Relaxed structures from a DFT study of the reaction AsH3(g) + H* → AsH2* + H2(g) (exchange with a surface group; the two bonds swap partners) at a surface Si atom that is rebonded to a step on H-covered Si(001)-2×1 with rebonded SB steps

They can include metastable forms and reference structures, such as a clean host or a free molecule. Learned potentials proposed many of the starting structures, and made any amorphous part.

A slab (AsH95Si204), relaxed in r2SCAN+rVV10 with the first 128 atoms held:
300
Lattice="15.3748 0 0 0 30.7495 0 0 0 25" pbc="T T F"
H 1.922 0.789 6
H 5.766 0.789 6
H 9.609 0.789 6
H 13.453 0.789 6
H 1.922 3.055 6
H 5.766 3.055 6
H 9.609 3.055 6
H 13.453 3.055 6
H 1.922 4.633 6
H 5.766 4.633 6
H 9.609 4.633 6
H 13.453 4.633 6
H 1.922 6.899 6
H 5.766 6.899 6
H 9.609 6.899 6
H 13.453 6.899 6
H 1.922 8.476 6
H 5.766 8.476 6
H 9.609 8.476 6
H 13.453 8.476 6
H 1.922 10.742 6
H 5.766 10.742 6
H 9.609 10.742 6
H 13.453 10.742 6
H 1.922 12.32 6
H 5.766 12.32 6
H 9.609 12.32 6
H 13.453 12.32 6
H 1.922 14.586 6
H 5.766 14.586 6
H 9.609 14.586 6
H 13.453 14.586 6
H 1.922 16.164 6
H 5.766 16.164 6
H 9.609 16.164 6
H 13.453 16.164 6
H 1.922 18.43 6
H 5.766 18.43 6
H 9.609 18.43 6
H 13.453 18.43 6
H 1.922 20.007 6
H 5.766 20.007 6
H 9.609 20.007 6
H 13.453 20.007 6
H 1.922 22.273 6
H 5.766 22.273 6
H 9.609 22.273 6
H 13.453 22.273 6
H 1.922 23.851 6
H 5.766 23.851 6
H 9.609 23.851 6
H 13.453 23.851 6
H 1.922 26.117 6
H 5.766 26.117 6
H 9.609 26.117 6
H 13.453 26.117 6
H 1.922 27.695 6
H 5.766 27.695 6
H 9.609 27.695 6
H 13.453 27.695 6
H 1.922 29.961 6
H 5.766 29.961 6
H 9.609 29.961 6
H 13.453 29.961 6
Si 1.922 1.922 6.968
Si 5.766 1.922 6.968
Si 9.609 1.922 6.968
Si 13.453 1.922 6.968
Si 1.922 5.766 6.968
Si 5.766 5.766 6.968
Si 9.609 5.766 6.968
Si 13.453 5.766 6.968
Si 1.922 9.609 6.968
Si 5.766 9.609 6.968
Si 9.609 9.609 6.968
Si 13.453 9.609 6.968
Si 1.922 13.453 6.968
Si 5.766 13.453 6.968
Si 9.609 13.453 6.968
Si 13.453 13.453 6.968
Si 1.922 17.297 6.968
Si 5.766 17.297 6.968
Si 9.609 17.297 6.968
Si 13.453 17.297 6.968
Si 1.922 21.14 6.968
Si 5.766 21.14 6.968
Si 9.609 21.14 6.968
Si 13.453 21.14 6.968
Si 1.922 24.984 6.968
Si 5.766 24.984 6.968
Si 9.609 24.984 6.968
Si 13.453 24.984 6.968
Si 1.922 28.828 6.968
Si 5.766 28.828 6.968
Si 9.609 28.828 6.968
Si 13.453 28.828 6.968
Si 0 1.922 8.327
Si 3.844 1.922 8.327
Si 7.687 1.922 8.327
Si 11.531 1.922 8.327
Si 0 5.766 8.327
Si 3.844 5.766 8.327
Si 7.687 5.766 8.327
Si 11.531 5.766 8.327
Si 0 9.609 8.327
Si 3.844 9.609 8.327
Si 7.687 9.609 8.327
Si 11.531 9.609 8.327
Si 0 13.453 8.327
Si 3.844 13.453 8.327
Si 7.687 13.453 8.327
Si 11.531 13.453 8.327
Si 0 17.297 8.327
Si 3.844 17.297 8.327
Si 7.687 17.297 8.327
Si 11.531 17.297 8.327
Si 0 21.14 8.327
Si 3.844 21.14 8.327
Si 7.687 21.14 8.327
Si 11.531 21.14 8.327
Si 0 24.984 8.327
Si 3.844 24.984 8.327
Si 7.687 24.984 8.327
Si 11.531 24.984 8.327
Si 0 28.828 8.327
Si 3.844 28.828 8.327
Si 7.687 28.828 8.327
Si 11.531 28.828 8.327
Si 0 3.844 9.63
Si 3.844 3.844 9.63
Si 7.688 3.844 9.63
Si 11.531 3.844 9.63
Si 3.864 11.526 9.616
Si 7.667 11.526 9.616
Si 11.551 11.526 9.615
Si 15.355 11.526 9.615
Si 3.863 26.911 9.616
Si 7.668 26.911 9.616
Si 11.551 26.911 9.616
Si 15.355 26.911 9.616
Si 3.869 15.38 9.669
Si 7.662 15.38 9.669
Si 11.556 15.381 9.668
Si 15.349 15.381 9.668
Si 3.877 19.218 9.711
Si 7.655 19.218 9.711
Si 11.564 19.218 9.711
Si 15.342 19.219 9.71
Si 3.869 23.056 9.669
Si 7.663 23.056 9.669
Si 11.556 23.056 9.669
Si 15.35 23.056 9.669
Si 3.846 7.718 9.795
Si 7.685 7.718 9.795
Si 11.533 7.718 9.794
Si 15.373 7.718 9.794
Si 3.846 30.719 9.794
Si 7.685 30.719 9.795
Si 11.533 30.719 9.795
Si 15.373 30.719 9.795
Si 1.922 3.844 10.944
Si 5.766 3.844 10.944
Si 9.609 3.844 10.944
Si 13.453 3.844 10.944
Si 1.921 11.497 10.867
Si 9.61 11.497 10.868
Si 1.922 26.94 10.869
Si 9.609 26.94 10.869
Si 5.766 11.579 10.96
Si 13.453 11.58 10.958
Si 1.921 15.382 10.952
Si 9.609 15.382 10.952
Si 1.922 19.219 11.006
Si 9.609 19.219 11.006
Si 1.922 23.056 10.953
Si 9.609 23.056 10.953
Si 5.766 26.857 10.958
Si 13.453 26.857 10.958
Si 5.765 15.427 11.075
Si 13.453 15.428 11.073
Si 5.766 23.009 11.073
Si 13.453 23.009 11.073
Si 1.921 7.757 11.233
Si 5.766 7.779 11.246
Si 9.609 7.758 11.234
Si 13.453 7.778 11.245
Si 5.766 19.218 11.174
Si 13.453 19.219 11.174
Si 1.922 30.679 11.234
Si 5.766 30.659 11.245
Si 9.609 30.679 11.234
Si 13.453 30.659 11.245
Si 1.921 13.394 12.158
Si 9.61 13.394 12.159
Si 1.922 25.043 12.161
Si 9.609 25.043 12.161
Si 5.765 13.469 12.342
Si 13.453 13.47 12.338
Si 1.921 17.269 12.303
Si 9.61 17.269 12.304
Si 1.922 21.168 12.304
Si 9.609 21.168 12.304
Si 5.766 24.966 12.338
Si 13.453 24.967 12.338
Si 1.922 2.01 12.428
Si 5.766 2.003 12.426
Si 9.609 2.01 12.428
Si 13.453 2.003 12.426
Si 1.922 5.678 12.428
Si 5.766 5.684 12.426
Si 9.609 5.678 12.428
Si 13.453 5.684 12.426
Si 1.922 9.848 12.523
Si 9.61 9.849 12.524
Si 1.922 28.588 12.525
Si 9.609 28.588 12.525
Si 5.765 9.88 12.564
Si 13.453 9.879 12.56
Si 5.766 17.272 12.556
Si 13.453 17.273 12.555
Si 5.766 21.164 12.556
Si 13.453 21.165 12.555
Si 5.766 28.557 12.559
Si 13.453 28.557 12.559
Si -0.002 2.638 13.641
Si 3.845 2.638 13.641
Si 7.686 2.638 13.642
Si 11.533 2.638 13.641
Si -0.001 5.049 13.641
Si 3.845 5.049 13.641
Si 7.686 5.049 13.641
Si 11.533 5.049 13.641
Si 0.063 13.134 13.566
Si 3.777 13.132 13.567
Si 7.753 13.134 13.567
Si 11.469 13.134 13.566
Si 0.062 25.303 13.567
Si 3.781 25.303 13.567
Si 7.75 25.303 13.567
Si 11.469 25.303 13.567
Si 0.025 10.635 13.735
Si 3.816 10.634 13.737
Si 7.714 10.636 13.737
Si 11.507 10.635 13.736
Si 0.024 27.802 13.736
Si 3.82 27.802 13.736
Si 7.711 27.802 13.736
Si 11.507 27.802 13.736
Si 0.115 17.181 13.803
Si 3.728 17.182 13.803
Si 7.803 17.181 13.804
Si 11.416 17.181 13.803
Si 0.115 21.256 13.803
Si 3.728 21.256 13.803
Si 7.803 21.256 13.804
Si 11.416 21.256 13.803
Si 0.711 15.068 14.9
Si 3.131 15.068 14.896
Si 8.402 15.068 14.9
Si 10.822 15.068 14.9
Si 0.712 23.369 14.9
Si 3.132 23.37 14.9
Si 8.399 23.369 14.9
Si 10.82 23.369 14.9
H -0.001 2.112 15.039
H 3.844 2.112 15.039
H 7.687 2.112 15.039
H 11.532 2.112 15.039
H -0.001 5.575 15.039
H 3.844 5.576 15.039
H 7.687 5.575 15.039
H 11.532 5.575 15.039
Si 0.714 19.219 14.98
Si 3.129 19.219 14.98
Si 8.402 19.218 14.981
Si 10.817 19.219 14.98
H 0.042 10.144 15.145
H 3.794 10.141 15.146
H 7.738 10.145 15.147
H 11.49 10.144 15.145
H 0.04 28.293 15.146
H 3.804 28.293 15.146
H 7.727 28.293 15.146
H 11.492 28.293 15.146
H 5.784 12.85 15.892
H 0.228 15.067 16.314
H 3.62 15.067 16.309
H 7.916 15.065 16.313
H 11.306 15.068 16.313
H 0.227 23.369 16.314
H 3.616 23.369 16.314
H 7.915 23.369 16.314
H 11.304 23.369 16.314
H 0.221 19.219 16.39
H 3.623 19.218 16.39
H 7.909 19.218 16.391
H 11.31 19.218 16.39
H 4.106 12.241 17.13
H 5.978 11.142 17.221
As 5.561 12.593 17.375

A slab (AsH95Si204), relaxed in r2SCAN+rVV10 with the first 128 atoms held:
300
Lattice="15.3748 0 0 0 30.7495 0 0 0 25" pbc="T T F"
H 1.922 0.789 6
H 5.766 0.789 6
H 9.609 0.789 6
H 13.453 0.789 6
H 1.922 3.055 6
H 5.766 3.055 6
H 9.609 3.055 6
H 13.453 3.055 6
H 1.922 4.633 6
H 5.766 4.633 6
H 9.609 4.633 6
H 13.453 4.633 6
H 1.922 6.899 6
H 5.766 6.899 6
H 9.609 6.899 6
H 13.453 6.899 6
H 1.922 8.476 6
H 5.766 8.476 6
H 9.609 8.476 6
H 13.453 8.476 6
H 1.922 10.742 6
H 5.766 10.742 6
H 9.609 10.742 6
H 13.453 10.742 6
H 1.922 12.32 6
H 5.766 12.32 6
H 9.609 12.32 6
H 13.453 12.32 6
H 1.922 14.586 6
H 5.766 14.586 6
H 9.609 14.586 6
H 13.453 14.586 6
H 1.922 16.164 6
H 5.766 16.164 6
H 9.609 16.164 6
H 13.453 16.164 6
H 1.922 18.43 6
H 5.766 18.43 6
H 9.609 18.43 6
H 13.453 18.43 6
H 1.922 20.007 6
H 5.766 20.007 6
H 9.609 20.007 6
H 13.453 20.007 6
H 1.922 22.273 6
H 5.766 22.273 6
H 9.609 22.273 6
H 13.453 22.273 6
H 1.922 23.851 6
H 5.766 23.851 6
H 9.609 23.851 6
H 13.453 23.851 6
H 1.922 26.117 6
H 5.766 26.117 6
H 9.609 26.117 6
H 13.453 26.117 6
H 1.922 27.695 6
H 5.766 27.695 6
H 9.609 27.695 6
H 13.453 27.695 6
H 1.922 29.961 6
H 5.766 29.961 6
H 9.609 29.961 6
H 13.453 29.961 6
Si 1.922 1.922 6.968
Si 5.766 1.922 6.968
Si 9.609 1.922 6.968
Si 13.453 1.922 6.968
Si 1.922 5.766 6.968
Si 5.766 5.766 6.968
Si 9.609 5.766 6.968
Si 13.453 5.766 6.968
Si 1.922 9.609 6.968
Si 5.766 9.609 6.968
Si 9.609 9.609 6.968
Si 13.453 9.609 6.968
Si 1.922 13.453 6.968
Si 5.766 13.453 6.968
Si 9.609 13.453 6.968
Si 13.453 13.453 6.968
Si 1.922 17.297 6.968
Si 5.766 17.297 6.968
Si 9.609 17.297 6.968
Si 13.453 17.297 6.968
Si 1.922 21.14 6.968
Si 5.766 21.14 6.968
Si 9.609 21.14 6.968
Si 13.453 21.14 6.968
Si 1.922 24.984 6.968
Si 5.766 24.984 6.968
Si 9.609 24.984 6.968
Si 13.453 24.984 6.968
Si 1.922 28.828 6.968
Si 5.766 28.828 6.968
Si 9.609 28.828 6.968
Si 13.453 28.828 6.968
Si 0 1.922 8.327
Si 3.844 1.922 8.327
Si 7.687 1.922 8.327
Si 11.531 1.922 8.327
Si 0 5.766 8.327
Si 3.844 5.766 8.327
Si 7.687 5.766 8.327
Si 11.531 5.766 8.327
Si 0 9.609 8.327
Si 3.844 9.609 8.327
Si 7.687 9.609 8.327
Si 11.531 9.609 8.327
Si 0 13.453 8.327
Si 3.844 13.453 8.327
Si 7.687 13.453 8.327
Si 11.531 13.453 8.327
Si 0 17.297 8.327
Si 3.844 17.297 8.327
Si 7.687 17.297 8.327
Si 11.531 17.297 8.327
Si 0 21.14 8.327
Si 3.844 21.14 8.327
Si 7.687 21.14 8.327
Si 11.531 21.14 8.327
Si 0 24.984 8.327
Si 3.844 24.984 8.327
Si 7.687 24.984 8.327
Si 11.531 24.984 8.327
Si 0 28.828 8.327
Si 3.844 28.828 8.327
Si 7.687 28.828 8.327
Si 11.531 28.828 8.327
Si 0.001 3.843 9.629
Si 3.843 3.843 9.629
Si 7.688 3.844 9.631
Si 11.53 3.844 9.631
Si 3.863 11.526 9.616
Si 7.668 11.526 9.616
Si 11.55 11.526 9.616
Si 15.355 11.526 9.616
Si 3.863 26.911 9.616
Si 7.668 26.911 9.616
Si 11.551 26.91 9.616
Si 15.355 26.91 9.616
Si 3.868 15.381 9.668
Si 7.662 15.381 9.668
Si 11.556 15.381 9.668
Si 15.351 15.381 9.668
Si 3.877 19.218 9.711
Si 7.654 19.219 9.711
Si 11.564 19.219 9.711
Si 15.342 19.219 9.711
Si 3.869 23.057 9.669
Si 7.663 23.057 9.669
Si 11.556 23.057 9.669
Si 15.35 23.057 9.669
Si 3.846 7.718 9.795
Si 7.687 7.718 9.797
Si 11.532 7.718 9.796
Si 15.372 7.718 9.795
Si -0.001 30.718 9.793
Si 3.846 30.719 9.794
Si 7.685 30.718 9.794
Si 11.533 30.718 9.794
Si 1.922 3.843 10.944
Si 5.765 3.843 10.943
Si 9.609 3.846 10.948
Si 13.454 3.842 10.942
Si 1.922 11.497 10.869
Si 9.609 11.497 10.87
Si 1.922 26.94 10.869
Si 9.609 26.94 10.869
Si 5.766 11.58 10.957
Si 13.453 11.58 10.958
Si 1.922 15.381 10.953
Si 9.609 15.383 10.951
Si 1.922 19.219 11.006
Si 9.609 19.219 11.006
Si 1.922 23.056 10.953
Si 9.609 23.056 10.953
Si 5.766 26.857 10.958
Si 13.453 26.857 10.958
Si 5.765 15.429 11.072
Si 13.454 15.43 11.071
Si 5.766 23.009 11.073
Si 13.453 23.009 11.073
Si 1.922 7.757 11.235
Si 5.766 7.778 11.245
Si 9.61 7.758 11.241
Si 13.452 7.778 11.246
Si 5.766 19.219 11.174
Si 13.453 19.219 11.174
Si 1.922 30.679 11.234
Si 5.765 30.658 11.244
Si 9.609 30.678 11.232
Si 13.454 30.657 11.243
Si 1.922 13.394 12.161
Si 9.608 13.397 12.158
Si 1.922 25.043 12.161
Si 9.609 25.043 12.161
Si 5.765 13.471 12.337
Si 13.455 13.473 12.335
Si 1.922 17.269 12.304
Si 9.609 17.27 12.303
Si 1.922 21.168 12.304
Si 9.609 21.168 12.304
Si 5.766 24.966 12.338
Si 13.453 24.966 12.338
Si 1.922 2.009 12.428
Si 5.765 2.002 12.425
Si 9.607 2.007 12.426
Si 13.456 1.999 12.422
Si 1.922 5.677 12.429
Si 5.764 5.683 12.424
Si 9.609 5.678 12.441
Si 13.455 5.681 12.424
Si 1.921 9.849 12.526
Si 9.61 9.852 12.532
Si 1.922 28.588 12.525
Si 9.609 28.588 12.525
Si 5.766 9.88 12.559
Si 13.453 9.881 12.561
Si 5.765 17.273 12.555
Si 13.453 17.273 12.555
Si 5.766 21.165 12.556
Si 13.453 21.165 12.556
Si 5.765 28.557 12.559
Si 13.453 28.557 12.559
Si -0.001 2.636 13.641
Si 3.846 2.638 13.641
Si 7.685 2.635 13.641
Si 11.534 2.627 13.635
Si -0.001 5.047 13.642
Si 3.846 5.048 13.641
Si 7.68 5.044 13.643
Si 11.539 5.034 13.638
Si 0.062 13.134 13.567
Si 3.781 13.134 13.567
Si 7.75 13.137 13.565
Si 11.47 13.141 13.562
Si 0.063 25.303 13.567
Si 3.781 25.303 13.567
Si 7.75 25.303 13.567
Si 11.469 25.303 13.567
Si 0.024 10.636 13.738
Si 3.82 10.635 13.736
Si 7.709 10.641 13.737
Si 11.51 10.648 13.735
Si 0.024 27.802 13.736
Si 3.82 27.802 13.736
Si 7.711 27.802 13.736
Si 11.507 27.802 13.736
Si 0.116 17.181 13.803
Si 3.728 17.181 13.803
Si 7.803 17.182 13.803
Si 11.416 17.182 13.803
Si 0.116 21.256 13.803
Si 3.728 21.256 13.803
Si 7.803 21.257 13.803
Si 11.416 21.257 13.803
Si 0.712 15.068 14.9
Si 3.132 15.068 14.9
Si 8.399 15.069 14.9
Si 10.82 15.07 14.9
Si 0.712 23.37 14.9
Si 3.132 23.37 14.9
Si 8.399 23.37 14.9
Si 10.819 23.37 14.9
H -0.001 2.109 15.038
H 3.845 2.111 15.038
H 7.684 2.107 15.038
H 11.535 2.103 15.034
H 11.562 5.537 15.043
H 3.846 5.575 15.039
H 7.665 5.564 15.042
H 15.372 5.574 15.039
H 9.759 7.808 15.02
Si 0.715 19.219 14.98
Si 3.129 19.219 14.98
Si 8.402 19.219 14.98
Si 10.817 19.22 14.98
H 0.039 10.145 15.147
H 3.804 10.144 15.146
H 7.716 10.156 15.148
H 0.039 28.293 15.146
H 3.804 28.293 15.146
H 7.727 28.293 15.146
H 11.492 28.293 15.145
H 11.504 10.173 15.151
H 0.227 15.068 16.314
H 3.617 15.068 16.314
H 7.914 15.069 16.313
H 11.305 15.067 16.313
H 0.227 23.369 16.314
H 3.617 23.369 16.314
H 7.915 23.37 16.314
H 11.304 23.37 16.314
H 0.221 19.219 16.39
H 3.623 19.219 16.39
H 7.908 19.219 16.39
H 11.31 19.219 16.39
As 10.226 7.753 16.465
H 9.495 6.443 16.69
H 9.022 8.554 16.929

A slab (AsH95Si204), relaxed in r2SCAN+rVV10 with the first 128 atoms held:
300
Lattice="15.3748 0 0 0 30.7495 0 0 0 25" pbc="T T F"
H 1.922 0.789 6
H 5.766 0.789 6
H 9.609 0.789 6
H 13.453 0.789 6
H 1.922 3.055 6
H 5.766 3.055 6
H 9.609 3.055 6
H 13.453 3.055 6
H 1.922 4.633 6
H 5.766 4.633 6
H 9.609 4.633 6
H 13.453 4.633 6
H 1.922 6.899 6
H 5.766 6.899 6
H 9.609 6.899 6
H 13.453 6.899 6
H 1.922 8.476 6
H 5.766 8.476 6
H 9.609 8.476 6
H 13.453 8.476 6
H 1.922 10.742 6
H 5.766 10.742 6
H 9.609 10.742 6
H 13.453 10.742 6
H 1.922 12.32 6
H 5.766 12.32 6
H 9.609 12.32 6
H 13.453 12.32 6
H 1.922 14.586 6
H 5.766 14.586 6
H 9.609 14.586 6
H 13.453 14.586 6
H 1.922 16.164 6
H 5.766 16.164 6
H 9.609 16.164 6
H 13.453 16.164 6
H 1.922 18.43 6
H 5.766 18.43 6
H 9.609 18.43 6
H 13.453 18.43 6
H 1.922 20.007 6
H 5.766 20.007 6
H 9.609 20.007 6
H 13.453 20.007 6
H 1.922 22.273 6
H 5.766 22.273 6
H 9.609 22.273 6
H 13.453 22.273 6
H 1.922 23.851 6
H 5.766 23.851 6
H 9.609 23.851 6
H 13.453 23.851 6
H 1.922 26.117 6
H 5.766 26.117 6
H 9.609 26.117 6
H 13.453 26.117 6
H 1.922 27.695 6
H 5.766 27.695 6
H 9.609 27.695 6
H 13.453 27.695 6
H 1.922 29.961 6
H 5.766 29.961 6
H 9.609 29.961 6
H 13.453 29.961 6
Si 1.922 1.922 6.968
Si 5.766 1.922 6.968
Si 9.609 1.922 6.968
Si 13.453 1.922 6.968
Si 1.922 5.766 6.968
Si 5.766 5.766 6.968
Si 9.609 5.766 6.968
Si 13.453 5.766 6.968
Si 1.922 9.609 6.968
Si 5.766 9.609 6.968
Si 9.609 9.609 6.968
Si 13.453 9.609 6.968
Si 1.922 13.453 6.968
Si 5.766 13.453 6.968
Si 9.609 13.453 6.968
Si 13.453 13.453 6.968
Si 1.922 17.297 6.968
Si 5.766 17.297 6.968
Si 9.609 17.297 6.968
Si 13.453 17.297 6.968
Si 1.922 21.14 6.968
Si 5.766 21.14 6.968
Si 9.609 21.14 6.968
Si 13.453 21.14 6.968
Si 1.922 24.984 6.968
Si 5.766 24.984 6.968
Si 9.609 24.984 6.968
Si 13.453 24.984 6.968
Si 1.922 28.828 6.968
Si 5.766 28.828 6.968
Si 9.609 28.828 6.968
Si 13.453 28.828 6.968
Si 0 1.922 8.327
Si 3.844 1.922 8.327
Si 7.687 1.922 8.327
Si 11.531 1.922 8.327
Si 0 5.766 8.327
Si 3.844 5.766 8.327
Si 7.687 5.766 8.327
Si 11.531 5.766 8.327
Si 0 9.609 8.327
Si 3.844 9.609 8.327
Si 7.687 9.609 8.327
Si 11.531 9.609 8.327
Si 0 13.453 8.327
Si 3.844 13.453 8.327
Si 7.687 13.453 8.327
Si 11.531 13.453 8.327
Si 0 17.297 8.327
Si 3.844 17.297 8.327
Si 7.687 17.297 8.327
Si 11.531 17.297 8.327
Si 0 21.14 8.327
Si 3.844 21.14 8.327
Si 7.687 21.14 8.327
Si 11.531 21.14 8.327
Si 0 24.984 8.327
Si 3.844 24.984 8.327
Si 7.687 24.984 8.327
Si 11.531 24.984 8.327
Si 0 28.828 8.327
Si 3.844 28.828 8.327
Si 7.687 28.828 8.327
Si 11.531 28.828 8.327
Si -0.001 3.843 9.629
Si 3.844 3.844 9.63
Si 7.686 3.844 9.631
Si 11.531 3.844 9.629
Si 3.864 11.526 9.616
Si 7.668 11.526 9.616
Si 11.551 11.526 9.615
Si 15.356 11.526 9.616
Si 3.863 26.91 9.616
Si 7.668 26.91 9.616
Si 11.551 26.911 9.616
Si 15.355 26.911 9.616
Si 3.868 15.381 9.668
Si 7.663 15.381 9.668
Si 11.557 15.381 9.668
Si 15.35 15.38 9.669
Si 3.877 19.219 9.711
Si 7.655 19.219 9.711
Si 11.564 19.219 9.71
Si 15.342 19.219 9.71
Si 3.869 23.056 9.669
Si 7.663 23.057 9.669
Si 11.556 23.057 9.669
Si 15.35 23.056 9.669
Si 3.848 7.718 9.797
Si 7.684 7.718 9.797
Si 11.532 7.718 9.795
Si 15.373 7.718 9.795
Si 3.845 30.718 9.794
Si 7.685 30.718 9.794
Si 11.534 30.718 9.794
Si 15.372 30.719 9.794
Si 1.92 3.842 10.942
Si 5.765 3.846 10.948
Si 9.609 3.843 10.943
Si 13.452 3.843 10.944
Si 1.922 11.497 10.869
Si 9.61 11.498 10.868
Si 1.922 26.939 10.869
Si 9.609 26.939 10.869
Si 5.766 11.579 10.961
Si 13.453 11.58 10.958
Si 1.922 15.381 10.952
Si 9.611 15.383 10.951
Si 1.922 19.219 11.006
Si 9.609 19.219 11.006
Si 1.922 23.056 10.953
Si 9.609 23.056 10.953
Si 5.766 26.857 10.958
Si 13.453 26.857 10.958
Si 5.765 15.43 11.071
Si 13.453 15.428 11.073
Si 5.766 23.009 11.073
Si 13.453 23.009 11.073
Si 1.922 7.757 11.234
Si 9.608 7.759 11.235
Si 13.453 7.778 11.245
Si 5.766 19.219 11.174
Si 13.453 19.219 11.174
Si 1.921 30.677 11.233
Si 5.765 30.657 11.243
Si 9.61 30.677 11.232
Si 13.453 30.659 11.245
Si 5.766 7.778 11.253
Si 1.922 13.394 12.16
Si 9.612 13.397 12.158
Si 1.922 25.043 12.161
Si 9.609 25.043 12.161
Si 5.765 13.473 12.336
Si 13.454 13.471 12.338
Si 1.922 17.269 12.303
Si 9.61 17.27 12.303
Si 1.922 21.168 12.304
Si 9.609 21.168 12.304
Si 5.766 24.966 12.338
Si 13.453 24.966 12.338
Si 1.92 2.007 12.426
Si 5.764 2 12.424
Si 9.611 2.007 12.425
Si 13.452 2.003 12.426
Si 1.919 5.675 12.424
Si 5.763 5.684 12.438
Si 9.61 5.676 12.427
Si 13.452 5.684 12.426
Si 1.923 9.849 12.525
Si 9.61 9.851 12.526
Si 1.922 28.587 12.525
Si 9.609 28.587 12.525
Si 5.769 9.881 12.568
Si 13.453 9.88 12.56
Si 5.766 17.273 12.555
Si 13.453 17.273 12.555
Si 5.766 21.165 12.556
Si 13.453 21.165 12.555
Si 5.765 28.557 12.559
Si 13.453 28.557 12.559
Si 3.843 2.632 13.639
Si 7.686 2.628 13.637
Si 11.532 2.637 13.641
Si 15.373 2.637 13.641
Si 3.837 5.041 13.642
Si 7.689 5.036 13.639
Si 11.532 5.048 13.641
Si 15.373 5.048 13.641
Si 0.063 13.134 13.567
Si 3.782 13.136 13.566
Si 7.752 13.141 13.561
Si 11.469 13.135 13.566
Si 0.062 25.303 13.567
Si 3.781 25.303 13.567
Si 7.75 25.303 13.567
Si 11.469 25.303 13.567
Si 0.025 10.635 13.736
Si 3.819 10.639 13.737
Si 7.716 10.648 13.737
Si 11.508 10.636 13.736
Si 0.024 27.801 13.736
Si 3.82 27.802 13.736
Si 7.711 27.802 13.736
Si 11.507 27.802 13.736
Si 0.116 17.181 13.803
Si 3.728 17.182 13.803
Si 7.803 17.183 13.803
Si 11.416 17.182 13.803
Si 0.116 21.256 13.803
Si 3.728 21.257 13.803
Si 7.803 21.257 13.803
Si 11.416 21.257 13.803
Si 0.712 15.068 14.9
Si 3.132 15.069 14.9
Si 8.4 15.07 14.899
Si 10.82 15.069 14.9
Si 0.712 23.369 14.9
Si 3.132 23.37 14.9
Si 8.399 23.37 14.9
Si 10.82 23.37 14.9
H -0.001 2.111 15.038
H 3.841 2.106 15.037
H 7.689 2.105 15.036
H 11.531 2.11 15.038
H 7.705 5.541 15.044
H 0 5.575 15.038
H 3.819 5.557 15.042
H 11.53 5.574 15.039
H 5.865 7.906 14.978
Si 0.715 19.219 14.98
Si 3.129 19.219 14.98
Si 8.402 19.22 14.98
Si 10.817 19.219 14.98
H 0.041 10.144 15.146
H 3.794 10.15 15.148
H 11.491 10.145 15.146
H 0.04 28.293 15.146
H 3.804 28.293 15.146
H 7.727 28.293 15.146
H 11.491 28.293 15.146
H 7.744 10.177 15.152
H 0.227 15.068 16.313
H 3.616 15.07 16.314
H 7.915 15.069 16.312
H 11.304 15.069 16.313
H 0.227 23.369 16.314
H 3.616 23.369 16.314
H 7.915 23.369 16.314
H 11.304 23.369 16.314
H 0.222 19.219 16.39
H 3.623 19.219 16.39
H 7.909 19.219 16.39
H 11.31 19.219 16.39
As 5.963 7.546 16.454
H 7.448 7.857 16.469
H 5.619 8.968 16.861
